Relaxed surfaces of Cu2TiTe3 (C2/m)

Miller indices refer to the conventional cell with roughly a = 19.9 Å, b = 4.0 Å, c = 7.2 Å, beta = 97.2°. A slab's termination, or an adsorbate's site, needn't be the most stable one. Unless it was free, the lattice is the bulk crystal's, which may come from another functional.

A (20-1) slab (8 Cu, 12 Te and 4 Ti atoms), relaxed in r2SCAN:
24
Lattice="4.0027 0 0 2.0014 11.4986 0 0 0 25.0892" pbc="T T F"
Te 2.001 7.018 7.333
Te 2.001 3.23 7.707
Ti 4.003 5.282 8.174
Te 4.003 10.528 8.184
Cu 2.001 9.124 9.003
Cu 2.001 1.302 9.451
Cu 4.003 2.954 9.515
Cu 2.001 6.61 9.859
Te 4.003 5.255 10.758
Ti 4.003 10.403 10.82
Te 4.003 1.023 11.217
Te 2.001 8.639 11.512
Te 2.001 3.414 13.577
Te 4.003 11.031 13.872
Ti 4.003 1.651 14.269
Te 4.003 6.798 14.332
Cu 2.001 5.444 15.23
Cu 4.003 9.099 15.574
Cu 2.001 10.752 15.638
Cu 2.001 2.93 16.086
Te 4.003 1.525 16.905
Ti 4.003 6.771 16.916
Te 2.001 8.824 17.382
Te 2.001 5.035 17.756

A (100) slab (8 Cu, 12 Te and 4 Ti atoms), relaxed in r2SCAN:
24
Lattice="4.0027 0 0 0 7.1791 0 0 0 32.6991" pbc="T T F"
Cu 0 1.011 7.785
Te 2.001 2.442 8.083
Te 0 5.742 8.135
Ti 2.001 7.151 9.35
Cu 2.001 2.479 10.675
Te 0 0.87 11.364
Te 2.001 4.993 11.437
Cu 0 3.375 12.083
Ti 0 5.807 13.451
Te 2.001 0.107 14.656
Te 0 3.465 14.672
Cu 2.001 4.874 15.44
Cu 2.001 6.811 17.259
Te 0 1.041 18.027
Te 2.001 4.399 18.043
Ti 0 5.878 19.248
Cu 0 1.132 20.616
Te 0 3.637 21.336
Te 2.001 6.693 21.262
Cu 2.001 2.028 22.024
Ti 2.001 4.534 23.35
Te 2.001 2.064 24.616
Te 0 5.943 24.564
Cu 0 3.495 24.914

A (110) slab (12 Cu, 18 Te and 6 Ti atoms), relaxed in r2SCAN:
36
Lattice="7.1791 0 0 -1.3363 10.1037 0 0 0 25.8098" pbc="T T F"
Te 1.453 1.593 6.749
Te 4.808 4.484 7.765
Cu 2.547 3.346 8.147
Ti -0.338 2.739 8.22
Te 0.036 7.715 8.604
Cu 0.891 0.234 8.947
Cu 5.012 8.55 9.341
Te 5.554 0.834 9.489
Cu 3.506 4.685 10.021
Te 0.928 4.132 10.059
Ti 5.868 6.116 10.229
Te 3.428 7.19 10.657
Te 2.306 0.468 11.133
Ti -0.001 1.657 11.616
Cu 2.516 2.943 11.814
Te 4.998 3.702 11.948
Te 0.099 6.883 12.539
Cu 4.854 7.597 12.775
Cu -0.348 9.439 13.035
Te 5.744 0.049 13.271
Te 0.845 3.23 13.862
Cu 3.327 3.989 13.996
Ti 5.843 5.276 14.194
Te 3.537 6.464 14.677
Te 1.078 9.846 15.153
Ti -0.026 0.816 15.581
Cu 2.337 2.247 15.789
Te 4.915 2.801 15.751
Te 0.289 6.099 16.321
Cu -0.505 8.486 16.468
Cu 4.952 6.698 16.863
Te 4.47 9.321 17.206
Ti 6.18 4.193 17.589
Cu 3.296 3.586 17.663
Te 1.035 2.448 18.045
Te 4.39 5.339 19.06

A (10-1) slab (12 Cu, 18 Te and 6 Ti atoms), relaxed in r2SCAN:
36
Lattice="4.0027 0 0 0 20.3132 0 0 0 28.7597" pbc="T T F"
Te 0 16.615 6.894
Ti 2.001 15.449 8.357
Te 0 13.406 8.851
Cu 0 16.98 9.378
Cu 2.001 13.936 10.616
Te 0 9.821 10.748
Te 2.001 16.556 10.815
Te 2.001 6.346 11.018
Cu 0 12.37 11.2
Cu 2.001 8.807 12.002
Ti 0 4.954 12.327
Te 2.001 2.874 12.379
Te 2.001 12.712 12.901
Ti 0 10.568 13.282
Cu 2.001 6.681 13.571
Te 2.001 19.256 13.93
Cu 0 3.095 14.232
Te 0 15.769 14.228
Cu 2.001 1.487 14.528
Te 2.001 9.127 14.532
Te 0 5.64 14.83
Cu 0 18.214 15.189
Ti 2.001 14.328 15.478
Te 0 12.183 15.858
Te 0 1.708 16.38
Ti 2.001 19.941 16.433
Cu 0 16.088 16.758
Cu 2.001 12.526 17.56
Te 0 18.55 17.742
Te 0 8.34 17.944
Te 2.001 15.074 18.012
Cu 0 10.959 18.144
Cu 2.001 7.915 19.381
Te 2.001 11.49 19.909
Ti 0 9.446 20.403
Te 2.001 8.28 21.865

A (310) slab (16 Cu, 24 Te and 8 Ti atoms), relaxed in r2SCAN:
48
Lattice="7.1791 0 0 -1.3363 11.5814 0 0 0 26.7322" pbc="T T F"
Te 0.754 7.946 7.092
Te 0.07 3.795 7.341
Te -0.656 11.564 7.308
Cu 3.015 0.623 8.085
Cu 5.082 4.523 8.287
Ti 5.917 8.997 8.332
Ti 5.958 1.843 8.554
Cu -0.337 6.197 8.595
Cu 1.152 9.891 8.718
Te 3.592 10.667 8.971
Te 3.461 2.856 9.079
Te 4.352 6.851 9.079
Te 1.024 5.77 10.737
Te 0.13 1.816 10.875
Te -0.429 9.565 10.862
Cu 2.095 10.171 11.108
Cu 4.874 2.476 11.211
Ti 5.867 6.788 11.409
Ti 4.482 11.31 11.891
Cu -0.367 4.102 12.101
Cu 1.165 7.911 12.159
Te 3.483 0.771 12.515
Te 4.392 4.731 12.517
Te 3.661 8.578 12.528
Te 1.024 3.716 14.217
Te -0.491 7.49 14.204
Te -1.222 11.337 14.215
Cu 4.873 0.385 14.631
Cu 2.005 8.157 14.573
Ti 5.867 4.758 14.841
Ti 4.482 9.28 15.324
Cu 6.811 2.01 15.522
Cu 1.075 5.897 15.624
Te 4.376 2.67 15.857
Te 3.6 6.503 15.871
Te 2.146 10.298 15.995
Te 1.045 1.631 17.654
Te 5.997 9.217 17.653
Te -0.422 5.401 17.761
Cu 2.018 6.177 18.014
Cu 3.507 9.871 18.137
Ti 5.727 2.643 18.179
Ti 4.432 7.071 18.4
Cu 5.267 11.545 18.445
Cu 1.491 3.864 18.647
Te 4.437 0.692 19.391
Te 3.826 4.504 19.424
Te 2.416 8.122 19.64

A (010) slab (24 Cu, 36 Te and 12 Ti atoms), relaxed in r2SCAN:
72
Lattice="7.1791 0 0 -2.6726 19.807 0 0 0 24.7068" pbc="T T F"
Te 4.407 8.113 6.755
Te 0.1 11.694 6.755
Te 1.06 5.084 7.136
Te 3.446 14.723 7.136
Te 5.851 1.746 7.251
Te -1.344 18.061 7.251
Cu 0.938 0.742 7.724
Cu 3.568 19.065 7.724
Cu 3.323 6.104 7.755
Cu 1.184 13.703 7.755
Ti 6.208 6.691 7.96
Ti -1.702 13.116 7.96
Ti 0.03 2.939 9.172
Cu 4.918 8.903 9.239
Cu -0.412 10.904 9.239
Ti 4.476 16.868 9.172
Te 2.468 1.779 9.338
Cu 2.377 4.365 9.28
Cu 2.129 15.442 9.28
Te 2.039 18.028 9.338
Te 4.948 4.914 9.435
Te -0.442 14.893 9.435
Te 0.23 8.353 9.602
Te 4.276 11.454 9.602
Te 5.77 1.675 11.24
Te -1.263 18.132 11.24
Cu 1.015 0.938 11.308
Te 3.502 8.219 11.319
Te 1.005 11.588 11.319
Cu 3.491 18.869 11.308
Te 0.85 4.933 11.355
Cu 3.346 5.662 11.394
Cu 1.16 14.145 11.394
Te 3.657 14.874 11.355
Ti 5.849 7.013 11.494
Ti -1.343 12.794 11.494
Ti -0.006 2.891 13.213
Ti 4.513 16.916 13.213
Cu 2.497 4.242 13.313
Cu 2.01 15.565 13.313
Te 2.341 1.684 13.388
Te 4.993 4.971 13.352
Cu 4.827 8.965 13.398
Cu -0.321 10.842 13.398
Te -0.487 14.836 13.352
Te 2.165 18.123 13.388
Te 0.073 8.228 13.467
Te 4.433 11.579 13.467
Te 5.612 1.551 15.105
Te -1.106 18.256 15.105
Te 0.895 4.99 15.271
Te 3.612 14.817 15.271
Cu 3.465 5.539 15.427
Te 3.375 8.124 15.369
Te 1.132 11.683 15.369
Cu 1.041 14.268 15.427
Cu 0.924 1.001 15.468
Ti 5.812 6.965 15.535
Ti -1.306 12.842 15.535
Cu 3.582 18.806 15.468
Ti -0.365 3.213 16.746
Ti 4.872 16.594 16.746
Cu 2.52 3.799 16.952
Cu 4.904 9.161 16.983
Cu -0.398 10.646 16.983
Cu 1.986 16.008 16.952
Te -0.008 8.158 17.456
Te 4.514 11.649 17.456
Te 4.782 4.82 17.57
Te -0.276 14.987 17.57
Te 1.436 1.79 17.952
Te 3.071 18.017 17.952

A (40-1) slab (12 Cu, 18 Te and 6 Ti atoms), relaxed in r2SCAN:
36
Lattice="4.0027 0 0 2.0014 16.36 0 0 0 27.9669" pbc="T T F"
Te 2.001 8.763 7.291
Cu 4.003 7.417 7.89
Te 2.001 12.736 8.471
Cu 2.001 10.287 9.384
Te 4.003 0.025 9.545
Te 4.003 5.631 9.614
Ti 4.003 14.458 9.668
Ti 2.001 7.482 9.761
Cu 4.003 11.795 10.036
Te 4.003 9.362 10.887
Te 2.001 2.909 11.662
Cu 2.001 15.045 11.727
Cu 4.003 1.312 11.896
Te 4.003 13.457 12.051
Te 2.001 6.978 12.765
Cu 2.001 4.544 13.676
Ti 4.003 8.829 13.9
Te 2.001 10.722 13.931
Te 2.001 16.284 14.036
Ti 2.001 1.817 14.067
Cu 4.003 6.101 14.291
Te 4.003 3.668 15.202
Te 4.003 13.548 15.916
Cu 2.001 9.334 16.071
Cu 2.001 11.961 16.24
Te 4.003 7.737 16.305
Te 2.001 1.283 17.08
Cu 4.003 15.21 17.931
Ti 4.003 3.163 18.206
Ti 4.003 12.548 18.299
Te 2.001 5.015 18.353
Te 2.001 10.621 18.422
Cu 4.003 0.359 18.583
Te 2.001 14.27 19.496
Cu 2.001 3.229 20.077
Te 4.003 1.883 20.676

A (311) slab (16 Cu, 24 Te and 8 Ti atoms), relaxed in r2SCAN:
48
Lattice="8.2196 0 0 1.7567 11.5251 0 0 0 26.2994" pbc="T T F"
Cu 7.403 0.295 7.873
Te 1.078 4.155 8.138
Te 5.302 4.294 8.338
Te 4.978 0.377 8.359
Cu 3.111 5.511 8.471
Te 1.518 0.37 8.627
Te 7.066 8.059 8.646
Ti 3.213 2.751 8.781
Te 2.809 8.022 8.87
Ti 5.033 9.627 8.986
Cu 5.02 6.747 9.421
Cu 6.947 0.5 10.197
Cu 7.288 9.982 10.359
Cu 1.335 3.863 10.686
Te 7.349 2.696 11.343
Te 3.387 2.537 11.462
Ti 1.116 0.978 11.628
Ti 3.161 7.725 11.606
Te 4.898 10.187 11.621
Te 9.474 10.096 11.783
Te 5.226 6.123 11.916
Te 9.129 6.192 11.905
Cu 3.026 4.936 12.492
Cu 7.106 10.223 12.949
Cu 5.28 8.259 13.35
Cu 7.603 2.021 13.807
Te 1.5 0.765 14.394
Te 5.403 0.834 14.383
Te 2.912 8.387 14.516
Ti 1.293 5.979 14.672
Te 7.488 8.295 14.678
Ti 9.225 10.757 14.694
Te 7.242 4.42 14.838
Te 3.28 4.261 14.956
Cu 1.075 3.094 15.614
Cu 5.098 8.5 15.941
Cu 3.682 6.457 16.102
Cu 5.609 0.21 16.879
Ti 7.353 8.856 17.314
Te 9.577 10.46 17.429
Ti 7.416 4.205 17.518
Te 9.111 6.587 17.673
Te 5.32 10.423 17.653
Cu 7.518 1.446 17.828
Te 5.651 6.58 17.941
Te 5.327 2.663 17.961
Te 1.332 2.802 18.162
Cu 3.226 6.661 18.426

A (510) slab (16 Cu, 24 Te and 8 Ti atoms), relaxed in r2SCAN:
48
Lattice="7.1791 0 0 -1.3363 14.0789 0 0 0 26.4082" pbc="T T F"
Te 0.685 8.415 7.063
Te -0.704 11.823 8.166
Cu -0.295 6.603 8.479
Ti 5.836 9.119 8.588
Te 4.396 6.806 8.804
Te 0.066 1.378 9.095
Cu 1.629 12.242 9.08
Cu 1.108 9.84 9.154
Te 3.54 10.542 9.587
Ti 4.6 13.287 9.844
Te 1.073 5.296 10.102
Cu 5.074 1.855 10.166
Te 3.438 0.076 10.595
Cu 6.858 3.339 10.937
Ti 5.851 6.142 10.998
Te -0.445 9.005 11.167
Te 4.4 3.888 11.553
Cu 2.072 9.535 11.557
Cu 1.165 7.055 11.989
Te 5.962 12.7 12.08
Te 3.649 7.635 12.534
Ti 4.459 10.434 12.589
Cu 3.527 13.262 12.561
Te 1.029 2.483 12.949
Te 2.141 11.304 13.459
Cu 6.822 0.525 13.847
Ti 5.89 3.353 13.82
Te -0.479 6.152 13.874
Te 4.387 1.086 14.328
Cu 2.005 6.732 14.419
Cu 1.098 4.252 14.851
Te 5.949 9.899 14.855
Te 3.615 4.781 15.241
Ti 4.498 7.645 15.41
Cu 3.491 10.448 15.471
Te -0.268 13.71 15.813
Cu 5.276 11.932 16.242
Te 2.097 8.491 16.307
Ti 5.749 0.499 16.564
Te 6.809 3.245 16.821
Cu 1.541 1.545 17.329
Cu 2.062 3.947 17.254
Te 3.104 12.409 17.313
Te 5.953 6.98 17.605
Ti 4.513 4.667 17.82
Cu 3.465 7.184 17.93
Te 3.874 1.964 18.242
Te 2.485 5.372 19.346

A (60-1) slab (16 Cu, 24 Te and 8 Ti atoms), relaxed in r2SCAN:
48
Lattice="4.0027 0 0 2.0014 22.498 0 0 0 29.7317" pbc="T T F"
Te 4.003 12.772 7.381
Cu 2.001 11.34 7.709
Te 2.001 9.244 9.035
Te 4.003 16.43 9.315
Ti 4.003 11.028 9.551
Cu 4.003 13.852 9.733
Te 4.003 6.204 10.528
Cu 2.001 15.202 10.667
Ti 2.001 17.885 10.826
Cu 2.001 4.785 10.89
Te 2.001 12.649 11.023
Te 4.003 19.798 11.078
Te 2.001 2.73 12.27
Te 4.003 9.942 12.403
Ti 4.003 4.528 12.744
Cu 4.003 7.363 12.842
Te 2.001 16.442 12.967
Cu 4.003 18.061 12.96
Cu 4.003 20.609 13.632
Cu 2.001 8.785 13.726
Te 2.001 22.221 13.713
Ti 2.001 11.542 13.872
Te 2.001 6.22 14.162
Te 4.003 13.396 14.269
Te 4.003 18.835 15.463
Te 4.003 3.513 15.57
Ti 2.001 20.689 15.86
Cu 4.003 0.947 16.006
Te 2.001 10.009 16.018
Cu 4.003 11.622 16.1
Cu 4.003 14.17 16.772
Te 2.001 15.789 16.765
Cu 2.001 2.37 16.89
Ti 2.001 5.205 16.987
Te 4.003 22.289 17.328
Te 4.003 7.003 17.462
Te 4.003 12.433 18.654
Te 2.001 19.582 18.709
Cu 4.003 4.948 18.841
Ti 2.001 14.346 18.906
Cu 2.001 17.029 19.065
Te 2.001 3.528 19.204
Cu 4.003 18.379 19.999
Ti 4.003 21.203 20.181
Te 4.003 15.8 20.417
Te 4.003 0.488 20.697
Cu 2.001 20.891 22.023
Te 4.003 19.459 22.351

A (511) slab (20 Cu, 30 Te and 10 Ti atoms), relaxed in r2SCAN:
60
Lattice="8.2196 0 0 3.7059 13.648 0 0 0 27.3891" pbc="T T F"
Te 7.081 5.964 7.737
Cu 9.141 9.78 7.845
Te 2.892 5.784 8.039
Te 6.723 9.73 8.339
Ti 5.007 7.419 8.466
Cu 5.099 4.723 8.634
Te 3.259 9.67 8.574
Te 11.036 13.444 8.951
Te 7.058 13.501 9.116
Ti 4.955 11.926 9.261
Cu 1.172 1.029 9.48
Cu 7.285 7.377 9.881
Cu 8.703 9.401 10.153
Te 9.095 3.343 10.501
Te 5.252 3.186 10.589
Ti 3.148 4.875 10.597
Cu 3.042 1.938 10.777
Te 4.91 7.294 11.164
Te 9.47 7.165 11.277
Cu 11.306 12.59 11.369
Ti 2.867 9.555 11.655
Te 9.102 11.302 11.743
Te 5.137 11.123 11.826
Cu 5.334 5.006 12.42
Cu 7.113 6.984 12.473
Te 3.267 0.845 13.102
Te 7.194 0.924 13.099
Ti 1.23 2.512 13.121
Cu 4.778 13.204 13.394
Te 2.922 4.901 13.547
Te 7.515 4.771 13.842
Cu 9.364 10.116 13.995
Ti 9.206 7.16 14.268
Te 3.242 8.748 14.29
Te 7.17 8.827 14.288
Cu 3.324 2.688 14.916
Cu 5.102 4.666 14.969
Te 5.041 12.018 15.646
Te 9.006 12.197 15.563
Ti 7.569 0.116 15.734
Cu 11.056 10.73 16.02
Te 0.967 2.507 16.112
Te 5.527 2.378 16.226
Cu 7.394 7.734 16.612
Ti 7.288 4.797 16.792
Te 5.185 6.486 16.801
Te 9.561 6.329 16.888
Cu 1.733 0.271 17.236
Cu 3.151 2.295 17.508
Cu 9.264 8.643 17.909
Ti 9.187 11.394 18.128
Te 7.084 9.819 18.273
Te 3.107 9.876 18.438
Te 7.177 0.001 18.815
Cu 5.337 4.949 18.755
Ti 5.43 2.253 18.923
Te 7.419 13.589 19.05
Te 7.545 3.888 19.35
Cu 5.001 13.54 19.544
Te 3.355 3.708 19.652
